Relaxed structures: GeTe2

Hydrostatic pressure was applied to GeTe2. The atoms and the lattice relaxed at each pressure.

GeTe2 (P21/c), relaxed in LDA (VASP):
{"group": "P2_1/c", "cell": {"a": 6.954, "b": 7.962, "c": 6.862, "beta": 110.81}, "sites": [["Ge", "4e", 0.1469, 0.1392, 0.1865], ["Te", "4e", 0.2549, 0.6322, 0.5311], ["Te", "4e", 0.283, 0.074, 0.5896]]}

GeTe2 (P21/c), relaxed in vdW-DF3-opt1 (Quantum ESPRESSO):
{"group": "P2_1/c", "cell": {"a": 7.06, "b": 8.057, "c": 6.939, "beta": 110.91}, "sites": [["Ge", "4e", 0.1448, 0.1389, 0.1869], ["Te", "4e", 0.2546, 0.6304, 0.5319], ["Te", "4e", 0.281, 0.0758, 0.5898]]}

GeTe2 (P21/c), relaxed in HSE06+D3(BJ) (our DFT code):
{"group": "P2_1/c", "cell": {"a": 6.983, "b": 8.05, "c": 6.841, "beta": 109.56}, "sites": [["Ge", "4e", 0.1438, 0.1394, 0.172], ["Te", "4e", 0.2465, 0.6285, 0.5217], ["Te", "4e", 0.2808, 0.0882, 0.5673]]}

GeTe2 (P21/c), at 1.5 GPa, relaxed in r2SCAN+D3(BJ) (our DFT code):
{"group": "P2_1/c", "cell": {"a": 6.979, "b": 8.115, "c": 6.878, "beta": 109.13}, "sites": [["Ge", "4e", 0.1435, 0.1392, 0.1704], ["Te", "4e", 0.2482, 0.6277, 0.5207], ["Te", "4e", 0.2804, 0.0894, 0.5647]]}

GeTe2 (P21/c), at 1.5 GPa, relaxed in rVV10 (our DFT code):
{"group": "P2_1/c", "cell": {"a": 6.978, "b": 8.115, "c": 7.014, "beta": 109.5}, "sites": [["Ge", "4e", 0.1461, 0.1384, 0.1823], ["Te", "4e", 0.2587, 0.6304, 0.5228], ["Te", "4e", 0.2835, 0.0764, 0.582]]}

GeTe2 (P21/c), at 1.5 GPa, relaxed in HSE06+D3(BJ) (our DFT code):
{"group": "P2_1/c", "cell": {"a": 6.722, "b": 7.94, "c": 6.744, "beta": 108.62}, "sites": [["Ge", "4e", 0.1449, 0.1389, 0.1781], ["Te", "4e", 0.255, 0.6313, 0.5251], ["Te", "4e", 0.283, 0.0821, 0.5753]]}

GeTe2 (P21/c), at 3 GPa, relaxed in r2SCAN+D3(BJ) (our DFT code):
{"group": "P2_1/c", "cell": {"a": 6.763, "b": 8.005, "c": 6.794, "beta": 108.63}, "sites": [["Ge", "4e", 0.1449, 0.1383, 0.1774], ["Te", "4e", 0.2553, 0.6311, 0.5253], ["Te", "4e", 0.283, 0.0836, 0.5747]]}

GeTe2 (P21/c), at 3 GPa, relaxed in rVV10 (our DFT code):
{"group": "P2_1/c", "cell": {"a": 6.737, "b": 8.062, "c": 6.927, "beta": 107.8}, "sites": [["Ge", "4e", 0.1439, 0.138, 0.1837], ["Te", "4e", 0.2664, 0.6329, 0.5259], ["Te", "4e", 0.2848, 0.0747, 0.5835]]}

GeTe2 (P21/c), at 3 GPa, relaxed in HSE06+D3(BJ) (our DFT code):
{"group": "P2_1/c", "cell": {"a": 6.524, "b": 7.88, "c": 6.651, "beta": 107.52}, "sites": [["Ge", "4e", 0.1441, 0.1378, 0.1829], ["Te", "4e", 0.2609, 0.6347, 0.5301], ["Te", "4e", 0.2837, 0.079, 0.5823]]}

GeTe2 (P21/c), at 6 GPa, relaxed in r2SCAN+D3(BJ) (our DFT code):
{"group": "P2_1/c", "cell": {"a": 6.44, "b": 7.878, "c": 6.652, "beta": 106.75}, "sites": [["Ge", "4e", 0.1418, 0.1375, 0.1846], ["Te", "4e", 0.2661, 0.6353, 0.5327], ["Te", "4e", 0.2837, 0.0777, 0.5845]]}

GeTe2 (P21/c), at 6 GPa, relaxed in rVV10 (our DFT code):
{"group": "P2_1/c", "cell": {"a": 6.437, "b": 7.976, "c": 6.765, "beta": 105.42}, "sites": [["Ge", "4e", 0.1373, 0.1372, 0.1886], ["Te", "4e", 0.2746, 0.6364, 0.5343], ["Te", "4e", 0.2839, 0.0729, 0.5901]]}

GeTe2 (P21/c), at 6 GPa, relaxed in HSE06+D3(BJ) (our DFT code):
{"group": "P2_1/c", "cell": {"a": 6.191, "b": 7.791, "c": 6.512, "beta": 104.81}, "sites": [["Ge", "4e", 0.1373, 0.1369, 0.1898], ["Te", "4e", 0.2717, 0.6387, 0.5391], ["Te", "4e", 0.2834, 0.0752, 0.5905]]}

GeTe2 (P21/c), at 6 GPa, relaxed in LDA (CP2K):
{"group": "P2_1/c", "cell": {"a": 6.241, "b": 7.793, "c": 6.568, "beta": 104.5}, "sites": [["Ge", "4e", 0.1343, 0.1384, 0.1911], ["Te", "4e", 0.2755, 0.6368, 0.5389], ["Te", "4e", 0.2815, 0.0707, 0.5924]]}
